Relaxed structures: P63/mmc WB2(0001) on Pmmn Ag3Sn(100)

4 cells of WB2(0001) on 1 of Ag3Sn(100), with [1-100] along [001]; the film is strained by +0.2% and −0.8% in the plane and +0.3% along its normal. The learned potential PET-MAD placed the film on the substrate, for up to three pairs of terminations. DFT then relaxed up to 6 Å on each side of the interface, with the rest of the substrate held and the rest of the film rigid, and the same atoms of each slab alone.

The interface (15 Ag, 32 B, 5 Sn and 16 W atoms), relaxed in r2SCAN+rVV10:
68
Lattice="5.1652 0 0 0 6.0215 0 0 0 38.4" pbc="T T F"
Sn 0.898 0.003 7.02
Ag 3.447 1.488 7.276
Ag 0.903 3.01 7.261
Ag 3.447 4.535 7.277
Ag 4.311 0.001 9.624
Ag 1.71 1.463 9.617
Sn 4.273 3.013 9.636
Ag 1.707 4.561 9.617
Sn 0.869 0 12.025
Ag 3.425 1.506 12.025
Ag 0.894 3.011 12.025
Ag 3.425 4.516 12.025
Ag 1.711 1.487 14.409
Sn 4.258 3.01 14.397
Ag 1.711 4.532 14.409
Ag 4.264 6.02 14.415
Ag 3.425 1.526 16.77
Ag 0.883 3.009 16.764
Ag 3.425 4.491 16.77
Sn 0.84 6.019 16.829
W 1.707 1.54 19.13
W 4.287 3.009 19.143
W 1.707 4.476 19.13
W 4.23 6.02 19.129
B 3.424 1.507 20.641
B 3.424 4.51 20.641
B 0.836 6.019 20.612
B 0.837 3.008 20.651
B 1.692 1.498 21.269
B 4.282 3.009 21.275
B 1.692 4.52 21.269
B 4.281 6.019 21.267
W 3.426 1.504 22.887
W 0.843 3.009 22.885
W 3.426 4.513 22.887
W 0.842 6.019 22.887
B 1.702 1.503 24.488
B 5.144 1.503 24.488
B 2.561 3.009 24.488
B 4.284 3.009 24.488
B 1.702 4.514 24.488
B 5.144 4.514 24.488
B 2.561 6.019 24.488
B 4.284 6.02 24.488
W 3.422 1.503 26.09
W 0.84 3.009 26.09
W 3.422 4.514 26.09
W 0.84 6.019 26.09
B 1.695 1.502 27.651
B 4.278 3.007 27.651
B 1.695 4.512 27.651
B 4.278 6.018 27.651
B 3.422 1.503 28.3
B 0.84 3.008 28.3
B 3.422 4.514 28.3
B 0.84 6.019 28.3
W 1.694 1.505 29.89
W 4.277 3.01 29.89
W 1.694 4.515 29.89
W 4.277 6.021 29.89
B 3.416 1.503 31.475
B 5.138 1.503 31.463
B 0.833 3.009 31.475
B 2.556 3.009 31.463
B 3.416 4.514 31.475
B 5.138 4.514 31.463
B 0.833 6.019 31.475
B 2.556 6.019 31.463

The strained slab of P63/mmc WB2(0001) alone (32 B and 16 W atoms), relaxed in r2SCAN+rVV10:
48
Lattice="5.1652 0 0 0 6.0215 0 0 0 25.6" pbc="T T F"
W 1.698 1.505 6.619
W 4.28 3.01 6.619
W 1.698 4.515 6.619
W 4.281 6.021 6.619
B 3.423 1.505 8.112
B 0.84 3.01 8.112
B 3.423 4.515 8.112
B 0.84 6.021 8.112
B 1.7 1.505 8.74
B 4.283 3.01 8.74
B 1.7 4.515 8.74
B 4.283 6.021 8.74
W 3.427 1.505 10.359
W 0.844 3.01 10.359
W 3.427 4.515 10.359
W 0.844 6.021 10.359
B 1.704 1.505 11.962
B 5.146 1.504 11.963
B 2.564 3.01 11.963
B 4.287 3.01 11.962
B 1.704 4.516 11.962
B 5.146 4.515 11.963
B 2.564 6.021 11.963
B 4.287 6.021 11.962
W 3.425 1.504 13.564
W 0.843 3.01 13.564
W 3.425 4.515 13.564
W 0.843 6.021 13.564
B 1.698 1.503 15.125
B 4.28 3.008 15.125
B 1.698 4.513 15.125
B 4.28 6.019 15.125
B 3.425 1.504 15.775
B 0.842 3.01 15.775
B 3.425 4.515 15.775
B 0.842 6.021 15.775
W 4.279 0.001 17.365
W 1.697 1.506 17.365
W 4.279 3.011 17.365
W 1.697 4.517 17.365
B 3.419 1.504 18.949
B 5.141 1.504 18.938
B 0.836 3.01 18.949
B 2.558 3.01 18.938
B 3.419 4.515 18.949
B 5.141 4.515 18.938
B 0.836 6.021 18.949
B 2.558 6.021 18.938
